Relaxed point defects in Si5N4O4 (Pca21)

Each is one defect in a periodic cell, named by the atoms that it adds and removes. Nearby atoms may have rearranged, and its site needn't be the most stable one. Unless it was free, the lattice is the bulk crystal's, which may come from another functional.

One interstitial He atom (HeN32O32Si40), relaxed in r2SCAN with the lattice free:
105
Lattice="-5.5453 -0.0012 -4.8755 5.5477 0.0018 -4.8782 -0.0025 -23.0455 -14.629" pbc="T T T"
N 2.038 -22.814 -21.327
O 0.261 -20.825 -20.787
Si 0.535 -22.407 -20.564
Si 0.555 -19.245 -20.565
N -4.874 -22.8 -18.887
N 0.672 -22.804 -18.891
N 0.695 -18.851 -18.892
N -2.08 -18.378 -18.894
O 2.479 -20.838 -18.353
O -3.066 -20.839 -18.344
O -0.372 -16.382 -18.349
Si -3.366 -22.42 -18.122
Si 2.179 -22.418 -18.126
Si -3.349 -19.255 -18.125
Si 2.197 -19.254 -18.128
Si -0.585 -17.973 -18.126
Si 0.482 -15.064 -18.002
N 2.037 -22.804 -16.452
N -3.488 -18.857 -16.453
N 2.059 -18.857 -16.455
N -0.714 -18.364 -16.454
N 4.833 -18.365 -16.456
N -0.724 -11.753 -16.485
O 0.895 -15.056 -16.441
O 0.257 -20.823 -15.909
O -2.436 -16.384 -15.903
O 3.111 -16.383 -15.905
O -2.41 -13.765 -15.911
Si 0.537 -22.405 -15.685
Si 0.554 -19.244 -15.688
Si -2.212 -17.975 -15.686
Si 3.334 -17.974 -15.688
Si 0.56 -10.897 -15.713
Si -3.289 -15.065 -15.561
Si 2.257 -15.065 -15.563
N 0.694 -18.851 -14.015
N -2.081 -18.377 -14.017
O -3.704 -15.054 -14.001
O 1.843 -15.055 -14.002
N -2.083 -11.748 -14.047
N 3.464 -11.747 -14.049
N 0.691 -11.312 -14.047
O -0.933 -8.003 -14.007
O -0.373 -16.382 -13.47
O -0.399 -13.764 -13.476
O 5.147 -13.763 -13.477
O 2.374 -9.294 -13.473
Si -0.594 -12.167 -13.275
Si -3.367 -10.893 -13.273
Si 2.179 -10.892 -13.275
Si -0.586 -17.974 -13.249
Si 0.481 -15.064 -13.126
O 0.894 -15.054 -11.564
N -0.725 -11.755 -11.608
N -3.498 -11.312 -11.608
N 2.049 -11.311 -11.61
O -1.876 -7.998 -11.568
O 3.669 -7.994 -11.57
N -0.732 -4.242 -11.593
O -2.413 -13.765 -11.034
O -5.19 -9.303 -11.037
O 0.358 -9.304 -11.038
O 0.356 -6.692 -11.029
Si -2.214 -12.168 -10.835
Si 3.333 -12.167 -10.837
Si 0.559 -10.899 -10.836
Si 0.553 -5.097 -10.821
Si -0.515 -8 -10.689
N 0.69 -11.313 -9.17
N 0.678 -4.688 -9.154
N -2.096 -4.199 -9.152
N 3.452 -4.2 -9.152
O -0.933 -8.006 -9.129
O 2.373 -9.294 -8.597
O -3.149 -6.674 -8.6
O 2.398 -6.672 -8.595
O -0.292 -2.226 -8.573
Si -0.596 -12.167 -8.398
Si -3.372 -5.082 -8.385
Si 2.175 -5.08 -8.383
Si -0.591 -3.813 -8.382
Si -0.591 -0.641 -8.37
Si -2.296 -7.992 -8.252
Si 3.252 -7.991 -8.252
N -3.507 -4.684 -6.715
N 2.038 -4.674 -6.715
N -0.744 -4.241 -6.72
N -0.741 -0.227 -6.705
O 0.352 -6.689 -6.155
O -2.499 -2.227 -6.172
O 3.099 -2.227 -6.185
Si 3.322 -3.814 -5.95
Si 0.547 -5.094 -5.947
Si -2.234 -3.814 -5.948
He 0.729 -2.233 -5.942
Si -2.234 -0.642 -5.936
Si 3.322 -0.641 -5.938
Si -0.517 -7.998 -5.814
N 0.676 -4.684 -4.279
N -2.099 -0.265 -4.259
N 3.446 -0.267 -4.262
O -0.305 -2.227 -3.679
Si -0.592 -3.815 -3.501
Si -0.592 -0.642 -3.489
N -0.731 -0.229 -1.824
